Relaxed structures: P63/mmc Pt2B(0001) on Aea2 Si2CN4(100)

5 cells of Pt2B(0001) on 1 of Si2CN4(100), with [1-100] along [001]; the film is strained by −4.5% and −4.7% in the plane and +5.6% along its normal. The learned potential PET-MAD placed the film on the substrate, for up to three pairs of terminations. DFT then relaxed up to 6 Å on each side of the interface, with the rest of the substrate held and the rest of the film rigid, and the same atoms of each slab alone.

The interface (15 B, 7 C, 28 N, 30 Pt and 14 Si atoms), relaxed in r2SCAN+rVV10:
94
Lattice="4.8351 0 0 2.4176 6.9684 0 0 0 48" pbc="T T F"
N 4.102 2.68 7.33
N 1.886 0.836 7.755
Si 2.612 2.332 7.824
N 4.683 5.425 7.817
C 4.548 6.603 7.786
Si 4.814 3.79 8.346
N 1.663 3.497 8.622
N 4.098 3.741 9.962
Si 2.419 4.102 10.081
N 2.147 5.763 10.264
C 7.036 6.93 10.563
N 4.607 1.131 10.849
Si 4.84 2.788 11.189
N 1.672 3.189 11.348
N 4.098 3.167 12.7
Si 2.423 2.816 12.854
N 2.144 1.196 13.239
C 2.175 0 13.38
N 4.561 5.772 13.521
Si 4.841 4.153 13.905
N 1.681 3.801 14.06
N 4.098 3.801 15.423
Si 2.423 4.153 15.577
N 2.144 5.772 15.962
C 4.593 0 16.103
N 4.561 1.196 16.244
Si 4.841 2.816 16.629
N 1.681 3.167 16.783
N 4.098 3.167 18.146
Si 2.423 2.816 18.301
N 2.144 1.196 18.685
C 2.175 0 18.826
N 4.561 5.772 18.968
Si 4.841 4.153 19.352
N 1.681 3.801 19.506
N 4.094 3.795 20.868
Si 2.428 4.203 21.006
N 2.207 5.862 21.293
C 4.618 0.055 21.602
N 4.554 1.219 21.923
Si 4.832 2.882 22.136
N 1.676 3.255 22.238
N 4.086 3.366 23.631
N 4.802 6.033 23.665
Si 2.417 3.028 23.786
C 2.285 0.235 23.927
N 2.125 1.392 24.292
Si 4.877 4.576 24.622
N 1.655 4.066 24.867
Pt 1.829 0.947 26.803
Pt 4.254 2.339 26.926
Pt 1.844 3.765 26.919
Pt 4.279 5.099 26.889
Pt 6.682 6.55 26.916
B 3.434 0.945 28.345
B 1.04 2.308 28.344
B 3.454 6.617 28.343
B 3.443 3.69 28.406
B 5.884 5.203 28.417
Pt 4.223 5.158 29.742
Pt 1.808 3.752 29.794
Pt 1.871 0.975 29.855
Pt 4.275 2.347 29.887
Pt 6.687 6.569 29.89
Pt 3.492 0.973 32.314
Pt 1.074 2.366 32.314
Pt 3.492 3.76 32.314
Pt 5.909 5.154 32.314
Pt 3.492 6.547 32.314
B 1.88 0.972 33.794
B 4.298 2.366 33.794
B 1.88 3.76 33.794
B 4.298 5.153 33.794
B 6.715 6.547 33.794
Pt 3.492 0.973 35.273
Pt 1.074 2.366 35.273
Pt 3.492 3.76 35.273
Pt 5.91 5.154 35.273
Pt 3.492 6.547 35.273
Pt 1.887 0.975 37.744
Pt 4.304 2.368 37.744
Pt 1.887 3.762 37.744
Pt 4.304 5.156 37.744
Pt 6.722 6.549 37.744
B 3.496 0.97 39.264
B 1.079 2.364 39.264
B 3.496 3.758 39.264
B 5.914 5.152 39.264
B 3.496 6.545 39.264
Pt 1.884 0.967 40.704
Pt 4.301 2.361 40.704
Pt 1.884 3.755 40.704
Pt 4.301 5.148 40.704
Pt 6.719 6.542 40.704

The strained slab of P63/mmc Pt2B(0001) alone (15 B and 30 Pt atoms), relaxed in r2SCAN+rVV10:
45
Lattice="4.8351 0 0 2.4176 6.9684 0 0 0 26.88" pbc="T T F"
Pt 1.841 0.966 6.515
Pt 4.259 2.36 6.515
Pt 1.841 3.753 6.515
Pt 4.259 5.147 6.515
Pt 6.676 6.541 6.515
B 3.447 0.962 7.987
B 1.03 2.356 7.987
B 3.447 3.749 7.987
B 5.865 5.143 7.987
B 3.447 6.537 7.987
Pt 1.839 0.956 9.481
Pt 4.257 2.35 9.481
Pt 1.839 3.743 9.481
Pt 4.257 5.137 9.481
Pt 6.674 6.531 9.481
Pt 3.462 0.961 11.961
Pt 1.044 2.355 11.961
Pt 3.462 3.749 11.961
Pt 5.879 5.142 11.961
Pt 3.462 6.536 11.961
B 1.85 0.961 13.441
B 4.267 2.355 13.441
B 1.85 3.748 13.441
B 4.267 5.142 13.441
B 6.685 6.536 13.441
Pt 3.462 0.961 14.92
Pt 1.044 2.355 14.92
Pt 3.462 3.749 14.92
Pt 5.879 5.142 14.92
Pt 3.462 6.536 14.92
Pt 1.857 0.963 17.392
Pt 4.274 2.357 17.392
Pt 1.857 3.751 17.392
Pt 4.274 5.144 17.392
Pt 6.692 6.538 17.392
B 3.466 0.959 18.912
B 1.048 2.353 18.912
B 3.466 3.746 18.912
B 5.883 5.14 18.912
B 3.466 6.534 18.912
Pt 1.853 0.956 20.351
Pt 4.271 2.349 20.351
Pt 1.853 3.743 20.351
Pt 4.271 5.137 20.351
Pt 6.689 6.53 20.351
